Relaxed surfaces of ThTc2Si2 (I4/mmm)

Miller indices refer to the conventional cell with roughly a = 4.3 Å, c = 9.7 Å. A slab's termination, or an adsorbate's site, needn't be the most stable one. Unless it was free, the lattice is the bulk crystal's, which may come from another functional.

A (001) slab (8 Si, 8 Tc and 4 Th atoms), relaxed in r2SCAN:
20
Lattice="6.0524 0 0 0 6.0524 0 0 0 25.3327" pbc="T T F"
Th 0 0 8.291
Si 3.026 0 9.119
Si 0 3.026 9.119
Tc 1.534 1.534 10.228
Tc 4.518 1.534 10.228
Tc 1.534 4.518 10.228
Tc 4.518 4.518 10.228
Si 0 0 11.388
Si 3.026 3.026 11.395
Th 3.026 0 12.666
Th 0 3.026 12.666
Si 0 0 13.937
Si 3.026 3.026 13.945
Tc 1.492 1.492 15.105
Tc 4.561 1.492 15.105
Tc 1.492 4.561 15.105
Tc 4.561 4.561 15.105
Si 3.026 0 16.213
Si 0 3.026 16.213
Th 3.026 3.026 17.042

A (001) slab with H added as an adsorbate (1 H, 8 Si, 8 Tc and 4 Th atoms), relaxed in r2SCAN with the first 11 atoms held:
21
Lattice="6.0524 0 0 0 6.0524 0 0 0 25.3327" pbc="T T F"
Th 0 0 7.041
Si 3.026 0 7.869
Si 0 3.026 7.869
Tc 1.534 1.534 8.978
Tc 4.518 1.534 8.978
Tc 1.534 4.518 8.978
Tc 4.518 4.518 8.978
Si 0 0 10.138
Si 3.026 3.026 10.145
Th 3.026 0 11.416
Th 0 3.026 11.416
Si 0.024 0 12.692
Si 3.008 3.026 12.715
Tc 4.561 1.48 13.843
Tc 4.561 4.572 13.843
Tc 1.497 1.479 13.898
Tc 1.497 4.574 13.898
Si 3.041 0 14.95
Si 6.041 3.026 14.964
Th 3.109 3.026 15.804
H 5.723 3.026 16.509

A (001) slab with H added as an adsorbate (1 H, 8 Si, 8 Tc and 4 Th atoms), relaxed in r2SCAN with the first 11 atoms held:
21
Lattice="6.0524 0 0 0 6.0524 0 0 0 25.3327" pbc="T T F"
Th 0 0 7.041
Si 3.026 0 7.869
Si 0 3.026 7.869
Tc 1.534 1.534 8.978
Tc 4.518 1.534 8.978
Tc 1.534 4.518 8.978
Tc 4.518 4.518 8.978
Si 0 0 10.138
Si 3.026 3.026 10.145
Th 3.026 0 11.416
Th 0 3.026 11.416
Si 0 0 12.69
Si 3.026 3.026 12.71
Tc 1.494 1.48 13.869
Tc 4.558 1.48 13.869
Tc 1.494 4.573 13.869
Tc 4.558 4.573 13.869
Si 3.026 0 14.95
Si 0 3.026 14.968
Th 3.026 3.026 15.794
H 0 3.026 16.535

A (001) slab with S added as an adsorbate (1 S, 8 Si, 8 Tc and 4 Th atoms), relaxed in r2SCAN with the first 11 atoms held:
21
Lattice="6.0524 0 0 0 6.0524 0 0 0 25.3327" pbc="T T F"
Th 0 0 7.041
Si 3.026 0 7.869
Si 0 3.026 7.869
Tc 1.534 1.534 8.978
Tc 4.518 1.534 8.978
Tc 1.534 4.518 8.978
Tc 4.518 4.518 8.978
Si 0 0 10.138
Si 3.026 3.026 10.145
Th 3.026 0 11.416
Th 0 3.026 11.416
Si 3.026 3.038 12.734
Si 0 6.042 12.679
Tc 1.486 1.496 13.832
Tc 4.567 1.496 13.832
Tc 1.49 4.569 13.858
Tc 4.562 4.569 13.858
Si 0 3.032 14.876
Si 3.026 0.006 14.963
Th 3.026 2.936 15.969
S 3.026 0.27 17.101

A (001) slab with S added as an adsorbate (1 S, 8 Si, 8 Tc and 4 Th atoms), relaxed in r2SCAN with the first 11 atoms held:
21
Lattice="6.0524 0 0 0 6.0524 0 0 0 25.3327" pbc="T T F"
Th 0 0 7.041
Si 3.026 0 7.869
Si 0 3.026 7.869
Tc 1.534 1.534 8.978
Tc 4.518 1.534 8.978
Tc 1.534 4.518 8.978
Tc 4.518 4.518 8.978
Si 0 0 10.138
Si 3.026 3.026 10.145
Th 3.026 0 11.416
Th 0 3.026 11.416
Si 0 0 12.681
Si 3.026 3.026 12.732
Tc 1.492 1.488 13.844
Tc 4.56 1.488 13.844
Tc 1.492 4.564 13.844
Tc 4.56 4.564 13.844
Si 3.026 0 14.884
Si 0 3.026 14.954
Th 3.026 3.026 15.968
S 0 3.026 17.092
